Relaxed surfaces of Sc5S2 (C2/c)

Miller indices refer to the conventional cell with roughly a = 14.9 Å, b = 6.1 Å, c = 6.3 Å, beta = 97.8°. A slab's termination, or an adsorbate's site, needn't be the most stable one. Unless it was free, the lattice is the bulk crystal's, which may come from another functional.

A (510) slab (16 S and 40 Sc atoms), relaxed in r2SCAN:
56
Lattice="6.316 0 0 -1.018 16.8852 0 0 0 25.0157" pbc="T T F"
S 3.862 4.912 7.893
S 1.406 11.726 7.912
Sc 2.752 0.326 8.014
Sc 1.881 3.413 8.368
Sc 2.6 7.023 8.391
Sc 3.432 10.219 8.424
Sc 4.995 2.71 8.514
Sc 2.414 14.031 8.531
Sc 4.982 16.055 8.636
Sc 0.397 9.49 8.7
Sc 5.913 6.038 8.844
Sc -0.692 12.767 9.062
S 0.686 1.532 9.53
S 4.57 8.265 9.615
S 2.853 16.244 10.073
Sc 1.788 11.71 10.596
S 1.473 6.289 10.678
Sc 3.599 4.691 10.837
Sc 2.764 1.586 10.935
Sc 0.783 14.926 10.978
Sc 0.452 3.936 11.165
Sc 2.432 8.644 11.166
Sc 4.971 10.423 11.198
Sc 3.944 14.275 11.274
Sc 5.861 0.448 11.522
Sc 5.611 7.296 11.783
S -0.333 12.732 11.789
S 4.682 2.742 12.256
S 2.86 10.754 12.76
S 1.559 0.764 13.227
Sc 1.931 6.2 13.233
Sc 1.681 13.048 13.494
Sc 2.581 16.107 13.741
Sc 2.571 3.074 13.817
Sc 5.11 4.853 13.85
Sc 0.774 9.561 13.851
Sc -0.575 15.456 14.038
Sc 4.778 11.91 14.081
Sc 3.943 8.805 14.178
S -0.247 7.207 14.337
Sc 5.754 1.786 14.42
S 3.671 14.138 14.943
S 2.972 5.231 15.401
S 0.54 11.965 15.486
Sc 1.918 0.729 15.954
Sc 1.629 7.459 16.172
Sc 0.829 4.007 16.316
Sc 1.542 14.327 16.379
Sc 2.547 10.786 16.501
Sc 4.11 16.351 16.485
Sc 4.11 3.277 16.591
Sc 4.942 6.474 16.625
Sc 5.661 10.084 16.647
Sc 4.79 13.171 17.002
S 6.136 1.771 17.103
S 3.68 8.584 17.123

A (11-1) slab (12 S and 30 Sc atoms), relaxed in r2SCAN:
42
Lattice="8.0647 0 0 3.082 8.2003 0 0 0 26.7196" pbc="T T F"
Sc 8.05 3.793 7.606
S 6.677 1.594 7.811
Sc 6.089 6.514 7.82
Sc 2.388 1.589 8.119
S 8.751 6.149 8.201
Sc 3.035 7.578 8.409
Sc 5.187 3.397 8.876
Sc 5.141 0.213 9.424
Sc 2.209 4.466 9.676
S 4.504 5.764 9.762
Sc 7.874 2.061 10.118
S 3.419 2.171 10.375
Sc 7.216 5.307 10.358
Sc 5.408 7.986 10.675
Sc 10.353 7.49 11.72
S 9.214 5.105 12.027
Sc 5.374 1.99 12.062
Sc 4.735 5.266 12.354
S 8.031 1.573 12.688
Sc 2.309 2.85 12.695
Sc 7.5 6.992 13.082
Sc 7.419 3.914 13.638
S 3.806 1.133 14.032
Sc 4.545 8.056 14.024
Sc 2.119 5.639 14.366
Sc 6.463 0.716 14.657
S 5.705 5.8 14.693
Sc 4.566 3.416 15
Sc 1.446 2.92 16.045
S 0.353 0.535 16.344
Sc 7.702 5.598 16.361
Sc 3.963 0.644 16.601
S 2.35 5.142 16.957
Sc 4.645 6.439 17.044
Sc 6.696 2.493 17.295
Sc 9.732 7.509 17.843
Sc 3.819 3.327 18.311
S 6.168 4.757 18.518
Sc 1.384 1.117 18.601
S 5.16 1.112 18.909
Sc 8.83 4.391 18.899
Sc 6.869 7.113 19.113

A (021) slab (16 S and 40 Sc atoms), relaxed in r2SCAN:
56
Lattice="9.5955 0 0 0.7006 10.8306 0 0 0 25.5378" pbc="T T F"
S 9.096 9.357 7.825
S 5.603 1.095 7.962
Sc 2.738 6.212 8.142
Sc 8.192 0.955 8.568
Sc 4.502 3.414 8.607
Sc 9.136 6.841 8.64
Sc 1.087 3.385 8.748
Sc 6.722 9.478 8.69
Sc 5.826 6.45 8.825
S 4.188 8.501 8.94
Sc 3.391 0.362 9.025
Sc 1.624 9.135 9.135
Sc 7.619 4.163 9.551
S 1.017 0.876 9.722
S 2.875 4.772 10.21
Sc 5.824 1.346 10.611
S 9.981 7.692 10.91
Sc 2.966 7.256 11.197
Sc 2.691 2.398 11.257
Sc 8.499 9.797 11.306
Sc 0.558 5.063 11.354
Sc 5.257 9.428 11.432
Sc 9.052 2.059 11.468
Sc 5.109 4.609 11.494
Sc 7.544 6.783 11.518
S 7.627 4.171 12.13
Sc 2.155 10.419 12.092
S 5.214 7.04 12.601
S 6.296 0.262 12.936
S 3.883 3.131 13.408
Sc 10.056 7.714 13.445
Sc 3.966 0.519 14.02
Sc 6.401 2.693 14.043
Sc 2.458 5.243 14.069
Sc 6.954 8.705 14.106
Sc 1.357 2.239 14.184
Sc 3.711 8.336 14.232
Sc 8.544 0.046 14.341
Sc 8.819 4.903 14.281
S 2.23 10.441 14.628
Sc 5.686 5.956 14.927
S 8.635 2.529 15.328
S 0.898 6.426 15.816
Sc 3.891 3.139 15.986
Sc 0.991 8.998 16.403
Sc 8.119 6.94 16.513
S 8.023 9.632 16.597
Sc 5.684 0.852 16.713
Sc 0.827 3.916 16.79
Sc 5.488 8.655 16.848
Sc 2.374 0.461 16.898
Sc 7.008 3.888 16.931
Sc 3.318 6.347 16.97
Sc 8.772 1.09 17.396
S 5.907 6.207 17.575
S 3.114 8.775 17.713

A (51-1) slab (20 S and 50 Sc atoms), relaxed in r2SCAN:
70
Lattice="8.7603 0 0 -2.4901 12.6323 0 0 0 27.0378" pbc="T T F"
Sc 5.442 9.017 7.529
S 7.341 1.786 8.006
Sc 2.189 4.805 8.089
Sc 3.855 12.093 8.086
Sc -0.681 7.134 8.236
S 2.664 2.061 8.346
Sc 5.036 2.737 8.318
Sc -0.529 10.358 8.512
Sc 5.18 6.091 8.652
Sc 0.644 0.746 8.896
Sc 2.594 7.984 8.922
S 2.021 10.51 8.878
S 5.873 10.975 9.244
Sc 7.808 4.03 9.273
Sc 3.721 0.086 9.957
S 3.21 5.645 10.261
Sc 6.421 8.652 10.48
S 6.992 6.112 10.559
Sc 2.115 3.241 10.662
Sc 6.524 1.356 10.839
Sc 3.862 10.593 10.83
Sc 0.814 6.183 10.884
Sc 0.943 9.563 11.152
Sc 5.219 4.267 11.268
S 0.36 1.379 11.403
Sc -1.55 11.487 11.466
S 4.16 1.911 11.788
Sc 3.534 7.597 11.905
Sc -0.464 3.524 12.538
S -1.034 9.134 12.792
Sc 2.181 12.215 13.027
Sc 6.634 6.764 13.117
S 2.707 9.698 13.131
Sc 2.149 1.512 13.378
Sc 2.323 4.873 13.526
Sc 5.317 9.752 13.512
Sc 7.981 0.48 13.659
S 4.933 4.927 13.906
Sc 1.006 7.861 13.921
Sc 5.458 2.409 14.011
S -0.087 5.491 14.246
Sc -0.657 11.101 14.499
Sc 4.105 7.028 15.133
S 5.97 0.082 15.249
S 1.009 0.613 15.635
Sc 0.43 3.138 15.572
Sc 2.421 10.358 15.77
Sc 6.697 5.062 15.886
Sc 3.605 0.637 16.199
Sc 3.778 4.032 16.208
Sc 6.826 8.441 16.154
Sc 5.525 11.384 16.376
S 0.648 8.512 16.479
Sc 1.219 5.973 16.558
S 4.429 8.98 16.777
Sc 6.408 1.906 17.081
S 1.766 3.65 17.793
Sc -0.168 10.595 17.765
Sc 0.725 1.247 18.142
Sc 5.046 6.64 18.115
S 5.618 4.115 18.16
Sc 2.46 8.534 18.386
Sc -0.592 4.267 18.526
Sc 2.603 11.887 18.72
S 4.975 12.564 18.692
Sc -0.44 7.491 18.802
Sc 5.451 9.82 18.949
S 2.788 0.207 19.032
Sc 3.785 2.532 18.952
Sc 2.198 5.607 19.509

A (310) slab (12 S and 30 Sc atoms), relaxed in r2SCAN with the first 18 atoms held:
42
Lattice="6.316 0 0 -1.018 11.7348 0 0 0 26.2181" pbc="T T F"
S 1.772 2.066 11.11
Sc -0.25 11.414 11.05
S 2.508 7.272 11.279
Sc 3.512 9.659 11.339
Sc 4.579 5.864 12.107
Sc 0.354 8.502 12.279
S 4.93 0.407 12.458
Sc 1.421 5.318 12.55
Sc 3.719 2.769 12.739
Sc 0.561 1.859 13.479
Sc 1.841 11.044 13.668
S 5.666 4.22 13.76
Sc 2.908 7.861 13.939
Sc 4.999 10.499 14.111
Sc -0.25 6.704 14.879
S 0.754 9.091 14.939
S 2.508 2.561 15.108
Sc 3.512 4.948 15.168
S 3.546 0.325 7.534
Sc 4.674 2.623 7.722
Sc 4.526 10.659 8.361
Sc 1.4 1.429 8.498
S 4.845 5.198 8.677
Sc 1.484 9.994 8.772
Sc 3.652 7.447 8.933
Sc 0.584 6.555 9.576
Sc 2.868 4.023 9.887
S -0.666 8.904 9.871
Sc 3.925 0.877 10.154
Sc 6.008 3.472 10.347
Sc 4.588 1.156 15.871
Sc 0.355 3.751 16.064
Sc 1.412 0.605 16.331
S 3.928 7.458 16.347
Sc 2.678 9.808 16.643
Sc -0.39 8.916 17.285
Sc 1.778 6.369 17.446
S 4.733 11.165 17.541
Sc 2.88 3.199 17.72
Sc 5.052 5.704 17.857
Sc 5.922 2.005 18.496
S 0.735 4.303 18.684

A (421) slab (20 S and 50 Sc atoms), relaxed in r2SCAN:
70
Lattice="10.8532 0 0 -4.0148 12.2334 0 0 0 25.8928" pbc="T T F"
S -0.432 2.387 8.018
Sc 8.937 0.345 8.058
Sc 3.356 9.952 8.161
Sc 7.946 3.386 8.604
S 1.186 6.018 8.576
Sc 3.726 6.598 8.614
Sc 1.797 3.562 8.676
Sc 1.157 0.433 8.898
Sc 6.019 0.741 8.941
S 3.464 1.547 8.916
Sc 6.305 9.589 8.963
S -2.015 10.311 9.153
Sc 6.816 6.287 9.722
Sc 0.929 8.265 9.654
Sc 4.795 3.749 9.919
Sc -0.852 5.593 10.131
S 1.991 10.597 10.195
S 7.858 1.632 10.553
Sc -0.488 2.358 10.663
Sc -0.379 11.552 10.663
Sc 4.461 11.44 10.823
Sc -2.234 8.58 10.943
Sc 3.812 8.541 10.976
Sc 2.144 5.508 11.091
S 4.652 6.103 11.058
Sc 2.532 2.128 11.381
S 6.226 9.558 11.571
Sc 7.654 3.929 11.726
Sc -3.4 11.797 11.982
S 8.529 6.301 12.134
Sc 5.747 1.416 12.231
S -0.77 9.847 12.737
Sc 0.123 7.362 12.764
Sc 1.865 10.32 12.755
Sc 6.17 7.287 12.861
Sc 4.478 4.423 13.032
Sc 8.783 1.389 13.138
Sc -0.329 4.347 13.128
S 0.564 1.862 13.156
Sc 4.901 10.293 13.661
S 2.118 5.409 13.759
Sc -0.821 12.145 13.911
Sc 2.994 7.78 14.167
S 4.422 2.151 14.322
Sc -2.737 9.582 14.511
S 5.995 5.607 14.835
Sc 8.504 6.202 14.802
Sc 6.836 3.168 14.917
Sc 2.029 3.129 14.95
Sc 6.186 0.269 15.069
Sc 0.173 0.157 15.229
Sc 0.282 9.351 15.229
S 2.789 10.077 15.34
S 8.657 1.113 15.698
Sc 0.646 6.117 15.762
Sc 5.852 7.96 15.974
Sc 9.719 3.444 16.239
Sc 3.832 5.422 16.17
S 1.81 1.398 16.739
Sc 4.343 2.12 16.93
S 7.183 10.163 16.977
Sc 4.628 10.968 16.952
Sc -1.362 11.276 16.995
Sc -2.002 8.147 17.217
Sc 6.921 5.111 17.279
S -1.392 5.691 17.317
Sc 2.702 8.324 17.289
Sc 7.291 1.758 17.732
Sc 1.711 11.365 17.835
S 0.227 9.322 17.874

A (20-1) slab (12 S and 30 Sc atoms), relaxed in r2SCAN:
42
Lattice="6.0705 0 0 3.0353 9.1028 0 0 0 28.919" pbc="T T F"
S 4.924 7.089 7.469
Sc 6.772 8.809 7.704
Sc 2.655 2.948 8.021
Sc 5.618 4.609 7.992
Sc 2.664 6.159 8.218
S 5.022 1.997 8.422
Sc 0.777 0.133 8.546
S 7.148 5.265 10.083
Sc 5.298 7.084 10.143
Sc 3.342 1.056 10.393
Sc 6.637 2.741 10.529
Sc 3.394 4.447 10.799
S 1.041 0.198 11.149
Sc 8.322 7.493 11.08
S 5.025 3.434 12.592
Sc 6.84 5.263 12.701
Sc 5.706 8.361 13.017
Sc 5.5 0.91 13.166
Sc 2.704 2.596 13.343
Sc 3.799 5.672 13.667
S 8.022 7.498 13.752
S 1.084 1.605 15.167
Sc 5.307 3.431 15.252
Sc 6.401 6.507 15.576
Sc 3.606 8.193 15.753
Sc 3.399 0.742 15.902
Sc 2.266 3.84 16.218
S 4.081 5.669 16.327
Sc 0.784 1.61 17.839
S 8.065 8.905 17.77
Sc 5.712 4.656 18.12
Sc 2.468 6.362 18.39
Sc 5.764 8.047 18.526
Sc 3.808 2.019 18.776
S 1.958 3.838 18.836
Sc 8.329 8.97 20.373
S 4.084 7.106 20.497
Sc 6.442 2.943 20.701
Sc 3.488 4.494 20.927
Sc 6.451 6.154 20.898
Sc 2.334 0.294 21.215
S 4.182 2.014 21.45

A (100) slab (16 S and 40 Sc atoms), relaxed in r2SCAN:
56
Lattice="6.316 0 0 0 12.141 0 0 0 29.7042" pbc="T T F"
Sc 1.581 5.62 7.605
Sc 4.739 6.521 7.605
Sc 5.658 3.536 8.92
Sc 2.5 8.605 8.92
Sc 2.4 2.715 8.991
Sc 5.558 9.426 8.991
S 0.359 1.206 9.164
S 3.517 10.935 9.164
S 3.494 4.984 9.299
S 0.336 7.157 9.299
Sc 4.557 0.682 10.609
Sc 1.399 11.459 10.609
Sc 1.345 5.312 10.773
Sc 4.503 6.829 10.773
Sc 0.75 2.308 11.6
Sc 3.898 3.748 11.593
Sc 0.74 8.393 11.593
Sc 3.908 9.833 11.6
S 4.934 1.95 13.099
S 1.776 10.191 13.099
S 1.764 4.103 13.18
S 4.922 8.038 13.18
Sc 2.873 0.352 13.345
Sc 6.031 11.789 13.345
Sc 6.005 5.708 13.424
Sc 2.847 6.433 13.424
Sc 0.561 2.409 14.852
Sc 3.719 3.598 14.852
Sc 0.561 8.543 14.852
Sc 3.719 9.732 14.852
Sc 1.433 5.708 16.28
Sc 4.591 6.433 16.28
Sc 4.565 0.352 16.359
Sc 1.407 11.789 16.359
S 5.674 4.103 16.524
S 2.516 8.038 16.524
S 2.504 1.95 16.605
S 5.662 10.191 16.605
Sc 0.372 2.308 18.104
Sc 3.54 3.748 18.112
Sc 0.382 8.393 18.112
Sc 3.53 9.833 18.104
Sc 6.093 5.312 18.932
Sc 2.935 6.829 18.932
Sc 2.881 0.682 19.096
Sc 6.04 11.459 19.096
S 3.944 4.984 20.405
S 0.786 7.157 20.405
S 0.763 1.206 20.54
S 3.921 10.935 20.54
Sc 5.038 2.715 20.713
Sc 1.88 9.426 20.713
Sc 1.78 3.536 20.784
Sc 4.938 8.605 20.784
Sc 5.857 5.62 22.099
Sc 2.699 6.521 22.099

A (31-2) slab (20 S and 50 Sc atoms), relaxed in r2SCAN:
70
Lattice="9.5955 0 0 2.2677 11.5586 0 0 0 28.5584" pbc="T T F"
S 2.408 6.5 7.614
Sc 4.877 6.533 8.308
Sc 9.64 6.464 8.634
S 7.239 7.509 8.921
Sc 6.328 2.064 9.033
S 4.765 4.001 9.008
Sc 9.522 3.129 9.202
Sc 2.488 8.42 9.239
Sc 8.913 9.547 9.184
Sc 3.086 1.744 9.352
Sc 5.622 9.594 9.451
Sc 2.537 5.093 9.838
S 7.664 0.117 10.068
Sc 6.992 5.041 10.202
Sc 0.643 0.207 10.655
S 9.584 5.05 10.828
Sc 5.221 0.032 11.179
Sc 4.385 7.21 11.481
Sc 4.671 3.15 11.603
Sc 7.51 8.312 11.593
S 2.797 9.231 11.696
Sc 7.806 2.037 11.787
Sc 10.671 7.164 11.804
S 2.913 1.07 11.855
Sc 1.413 3.115 11.941
Sc 10.097 10.269 12.302
S 5.823 5.251 12.58
Sc 5.052 10.113 12.684
Sc 8.378 5.331 13.218
S 7.586 10.163 13.446
Sc 3.324 5.211 13.702
Sc 0.186 0.819 14.034
Sc 2.732 8.343 14.185
Sc 3.35 1.913 14.262
S 8.226 2.863 14.257
S 10.612 6.215 14.302
Sc 5.892 7.164 14.297
Sc 6.51 0.735 14.374
Sc 9.056 8.259 14.524
Sc 5.918 3.866 14.856
S 3.924 10.473 15.112
Sc 0.864 3.747 15.341
Sc 6.458 10.523 15.874
S 3.42 3.827 15.979
Sc 11.008 10.368 16.256
Sc 7.829 5.963 16.618
S 6.329 8.007 16.703
Sc 8.167 1.914 16.755
Sc 1.436 7.041 16.771
S 8.713 11.406 16.863
Sc 1.733 0.765 16.965
Sc 4.571 5.927 16.955
Sc 4.858 1.867 17.078
Sc 4.021 9.046 17.379
S 9.254 4.028 17.73
Sc 8.599 8.871 17.903
Sc 2.251 4.036 18.356
S 11.174 8.961 18.49
Sc 6.705 3.984 18.72
Sc 5.888 11.042 19.107
Sc 6.157 7.334 19.207
Sc 6.754 0.658 19.319
Sc 9.316 5.949 19.356
Sc 2.597 11.09 19.375
Sc 2.914 7.014 19.526
S 2.003 1.568 19.637
S 4.477 5.077 19.55
Sc 9.198 2.613 19.924
Sc 4.365 2.545 20.25
S 6.834 2.578 20.945

A (100) slab (8 S and 20 Sc atoms), relaxed in r2SCAN with the first 12 atoms held:
28
Lattice="6.0705 0 0 0 6.316 0 0 0 28.2426" pbc="T T F"
Sc 3.781 0.768 11.593
Sc 2.29 3.926 11.593
S 1.966 1.772 13.145
S 4.104 4.93 13.145
Sc 5.719 2.859 13.39
Sc 0.351 6.017 13.39
Sc 3.622 0.561 14.852
Sc 2.449 3.719 14.852
Sc 0.351 1.421 16.314
Sc 5.719 4.579 16.314
S 4.104 2.508 16.56
S 1.966 5.666 16.56
Sc 0.457 1.585 7.577
Sc 5.613 4.743 7.577
Sc 3.46 2.477 8.879
Sc 2.611 5.635 8.879
S 4.947 0.349 9.243
S 1.123 3.507 9.243
Sc 0.762 1.343 10.715
Sc 5.309 4.501 10.715
Sc 3.753 0.383 18.086
Sc 2.317 3.542 18.086
Sc 5.365 2.887 19.035
Sc 0.705 6.045 19.035
S 4.903 0.766 20.52
S 1.168 3.924 20.52
Sc 2.639 1.847 20.605
Sc 3.431 5.005 20.605

A (311) slab (16 S and 40 Sc atoms), relaxed in r2SCAN:
56
Lattice="8.7603 0 0 -3.1844 10.3755 0 0 0 26.9431" pbc="T T F"
Sc 0.505 1.284 7.57
S -1.597 9.315 7.627
S 2.411 8.867 8.072
Sc 4.896 8.35 8.265
Sc 3.641 0.259 8.387
Sc 2.011 6.223 8.46
Sc -0.748 4.267 8.714
S 4.909 2.445 9.115
Sc 6.689 0.594 9.327
Sc -0.986 7.405 9.272
Sc 4.947 5.096 9.414
Sc 2.272 3.003 9.491
S -0.129 2.136 9.989
Sc -2.06 10.249 10.161
Sc 1.835 8.642 10.629
S 3.147 6.422 10.854
S 6.977 5.659 10.983
Sc 4.103 1.199 11.328
Sc 0.784 5.546 11.274
Sc 6.537 3.097 11.37
Sc 5.208 7.758 11.437
Sc 0.977 2.251 12.343
Sc 3.492 4.34 12.407
Sc -0.684 8.058 12.446
Sc 6.902 0.058 12.618
S -2.468 10.007 12.697
S 1.304 9.663 13.164
Sc 2.554 7.238 13.355
Sc 6.455 5.487 13.588
S 7.705 3.062 13.779
S 2.717 2.718 14.246
Sc 5.291 2.291 14.325
Sc 0.932 4.667 14.497
Sc 5.517 8.384 14.536
Sc 2.456 0.098 14.6
Sc 3.801 4.967 15.506
Sc 8.091 1.15 15.615
Sc 2.472 9.628 15.573
Sc -0.535 7.179 15.669
S 2.032 7.065 15.96
S 5.862 6.303 16.089
Sc 7.174 4.083 16.314
Sc 2.309 2.476 16.782
S 3.562 0.213 16.954
Sc 4.062 7.629 17.529
Sc -2.024 9.722 17.452
Sc 5.504 1.755 17.616
Sc 1.234 5.32 17.671
S 4.1 10.28 17.828
Sc 0.996 8.458 18.229
Sc -1.763 6.502 18.483
Sc -0.208 2.091 18.556
Sc 4.113 4.375 18.678
S 6.598 3.858 18.871
S 1.846 3.409 19.316
Sc 2.928 1.065 19.373

A (111) slab (12 S and 30 Sc atoms), relaxed in r2SCAN with the first 14 atoms held:
42
Lattice="8.0647 0 0 -1.4874 8.6331 0 0 0 26.1824" pbc="T T F"
Sc 5.36 3.06 11.526
Sc 0.958 7.792 11.617
Sc 6.202 6.361 11.984
Sc 3.073 5.264 12.32
Sc 0.253 3.832 12.686
Sc 3.915 8.565 12.777
Sc 0.416 0.502 13.723
S 6.5 2.171 13.729
Sc 2.939 2.436 13.886
S 1.572 8.439 14.048
S 5.418 7.06 14.331
Sc 5.539 4.431 14.494
S 1.978 4.696 14.651
Sc -0.002 6.365 14.656
Sc 3.366 4.012 7.688
Sc 5.951 7.862 7.65
Sc 0.512 2.422 7.885
Sc 5.493 1.641 8.54
Sc 1.091 8.618 8.552
Sc 6.141 4.781 8.858
Sc 1.204 5.231 9.745
S -0.668 6.977 9.66
Sc 3.776 7.206 9.783
S 3.782 4.588 10.053
S -0.431 3.115 10.168
Sc 7.889 0.562 10.454
Sc 2.289 2.495 10.545
S 4.234 0.821 10.622
Sc 3.061 6.969 15.598
Sc 0.192 3.045 15.661
Sc 5.504 1.606 16.078
Sc 2.245 0.423 16.396
Sc 5.994 7.633 16.775
Sc 3.152 3.604 17.049
Sc 6.19 4.403 17.619
S 4.048 5.995 17.838
Sc 0.764 6.318 17.782
S 0.694 3.844 18.168
Sc 3.286 8.413 18.33
Sc 7.564 1.629 18.418
S 5.068 2.345 18.617
S -0.34 8.354 18.687

A (42-1) slab (20 S and 50 Sc atoms), relaxed in r2SCAN with the first 27 atoms held:
70
Lattice="9.5955 0 0 4.541 13.0718 0 0 0 26.0863" pbc="T T F"
Sc 6.166 10.097 11.525
S 5.723 12.677 11.848
Sc 2.6 4.379 11.995
Sc 10.924 7.631 11.975
Sc 7.687 7.307 12.132
Sc 7.165 3.91 12.213
S 9.71 3.237 12.311
S 5.993 1.518 12.373
Sc 8.538 0.845 12.47
Sc 12.557 10.52 12.552
Sc 3.508 0.376 12.688
Sc 9.321 10.196 12.708
S 4.926 5.15 12.835
Sc 4.483 7.73 13.159
Sc 9.653 5.342 13.787
S 9.211 7.922 14.111
Sc 4.816 2.876 14.238
Sc 10.629 12.695 14.258
Sc 1.579 2.552 14.395
Sc 5.598 12.227 14.476
S 4.426 9.835 14.636
S 8.143 11.554 14.573
Sc 6.971 9.161 14.733
Sc 6.449 5.765 14.814
Sc 3.213 5.441 14.971
Sc 11.536 8.693 14.951
S 8.413 0.395 15.098
Sc 0.492 0.758 7.64
Sc 9.09 4.063 7.581
Sc 5.86 3.863 7.676
Sc 5.129 0.441 7.818
S 8.701 11.045 7.866
Sc 10.755 6.967 8.073
Sc 11.195 10.326 8.082
S 12.038 12.68 8.128
Sc 7.554 6.543 8.243
Sc 6.088 10.08 8.229
S 2.816 1.495 8.373
Sc 2.597 4.083 8.685
Sc 7.711 1.836 9.374
S 7.344 4.385 9.641
Sc 8.722 9.144 9.739
Sc 7.424 12.339 9.749
S 6.249 8.051 9.876
Sc 3.669 8.661 9.921
Sc 4.179 11.976 9.902
S 2.558 6.259 10.133
Sc 5.106 5.649 10.211
Sc 4.488 2.23 10.29
Sc 9.663 5.161 10.435
Sc 1.239 1.881 10.466
S 11.004 9.93 10.646
Sc 10.612 12.513 10.817
Sc 7.977 2.92 15.358
Sc 3.517 0.619 16.065
S 3.222 3.217 16.367
Sc 12.8 11.207 16.432
Sc 4.682 8.025 16.53
S 8.139 5.142 16.646
Sc 9.11 7.462 16.663
Sc 9.49 10.78 16.7
Sc 10.518 4.355 16.861
Sc 0.355 0.997 16.991
S 11.658 6.777 17.023
Sc 5.581 3.916 17.084
Sc 6.656 0.594 17.242
S 7.35 9.131 17.292
Sc 6.133 11.271 17.595
Sc 11.623 8.984 18.169
S 11.163 11.407 18.506

A (101) slab (16 S and 40 Sc atoms), relaxed in r2SCAN:
56
Lattice="6.0705 0 0 0 16.9977 0 0 0 26.3333" pbc="T T F"
S 5.11 15.839 7.522
Sc 0.424 0.925 7.734
S 4.664 2.502 8.064
Sc 3.398 0.202 8.948
Sc 2.523 3.329 9.036
Sc 5.549 4.964 9.019
Sc 4.01 13.977 8.951
Sc 0.604 11.531 9.064
Sc 0.876 14.964 9.061
Sc 2.573 6.779 9.217
Sc 5.63 8.196 9.325
S 1.925 9.315 9.585
S 1.105 0.356 10.162
Sc 3.861 10.873 10.245
S 2.128 13.075 10.435
Sc 5.281 2.254 10.564
S 1.043 3.914 11.02
Sc 5.851 13.24 11.551
Sc 2.405 15.413 11.619
Sc 3.355 4.843 11.654
Sc 0.601 6.506 11.728
Sc 0.446 9.817 11.789
Sc 5.422 16.4 11.825
Sc 2.502 1.66 11.947
Sc 3.62 7.975 11.904
S 4.242 10.383 12.825
Sc 2.614 12.438 12.882
S 4.872 1.702 13.081
S 4.234 14.556 13.252
Sc 0.422 3.819 13.451
S 4.864 5.875 13.508
Sc 5.485 8.282 14.43
Sc 0.534 14.598 14.386
Sc 2.589 6.44 14.544
Sc 3.684 16.855 14.508
Sc 2.434 9.751 14.605
Sc 0.63 0.845 14.714
Sc 5.75 11.415 14.68
Sc 3.255 3.018 14.782
S 1.993 12.343 15.313
Sc 3.825 14.003 15.769
S 0.907 3.183 15.899
Sc 5.245 5.385 16.088
S 1.93 15.902 16.171
S 1.11 6.943 16.749
Sc 3.476 8.061 17.009
Sc 0.463 9.479 17.116
Sc 2.159 1.294 17.273
Sc 2.431 4.726 17.269
Sc 3.557 11.293 17.314
Sc 0.512 12.928 17.297
Sc 5.096 2.281 17.383
Sc 5.708 16.055 17.385
S 4.442 13.755 18.269
Sc 2.611 15.333 18.599
S 3.996 0.418 18.811

A (312) slab (20 S and 50 Sc atoms), relaxed in r2SCAN with the first 28 atoms held:
70
Lattice="10.8532 0 0 -3.1897 11.3388 0 0 0 25.9046" pbc="T T F"
Sc 3.113 10.841 10.817
Sc 9.439 0.909 10.869
Sc 3.455 0.918 10.969
S 4.266 5.487 10.967
Sc -0.915 4.552 11.084
S 0.3 6.818 11.137
Sc 6.87 5.273 11.536
Sc 0.428 9.234 12.062
S 6.998 7.689 12.461
Sc -2.64 9.955 12.514
Sc 7.032 2.25 12.629
S 3.032 9.02 12.631
Sc 1.048 2.259 12.73
Sc 4.184 3.666 12.781
Sc 1.415 5.489 13.123
Sc 4.552 6.895 13.175
S 2.568 0.134 13.273
Sc -1.432 6.904 13.276
S 9.455 1.465 13.444
Sc 5.05 10.538 13.39
Sc 1.982 11.259 13.842
Sc 9.583 3.881 14.369
S 5.3 2.336 14.767
Sc 6.515 4.602 14.82
S 1.334 3.667 14.938
Sc 2.145 8.236 14.935
Sc 7.014 8.246 15.036
Sc -0.703 9.652 15.087
Sc 7.207 8.149 7.763
S 2.341 7.415 7.937
S -1.138 8.507 8.021
Sc 4.138 9.14 8.026
Sc 2.84 1.881 8.143
S 6.285 10.582 8.257
Sc 7.692 1.204 8.424
Sc 7.847 4.85 8.431
Sc -0.467 2.87 8.453
Sc 0.168 6.234 8.543
Sc 4.905 6.179 8.6
S 5.108 0.843 8.81
Sc 0.923 9.791 8.779
Sc -2.171 10.611 9.229
Sc 5.337 3.181 9.872
S 1.091 1.658 10.142
S 8.024 3.06 10.244
Sc 2.195 3.972 10.271
Sc -2.093 7.611 10.369
Sc 5.928 9.015 10.428
Sc 2.744 7.644 10.463
Sc 2.856 1.511 15.441
Sc 10.525 0.139 15.476
Sc 7.692 1.543 15.535
Sc 3.405 5.182 15.633
S 8.429 6.094 15.66
S 4.509 7.496 15.763
Sc 0.262 5.973 16.033
Sc 4.581 9.882 16.675
S 0.491 8.312 17.094
Sc 1.486 10.702 17.126
Sc 0.695 2.975 17.305
Sc 5.431 2.92 17.362
Sc 8.606 4.304 17.473
Sc 6.066 6.284 17.451
Sc -2.092 7.95 17.481
S 6.978 9.911 17.648
Sc 2.76 7.273 17.762
Sc 1.461 0.015 17.878
S 6.738 0.647 17.883
S 3.258 1.74 17.968
Sc 9.246 1.005 18.142
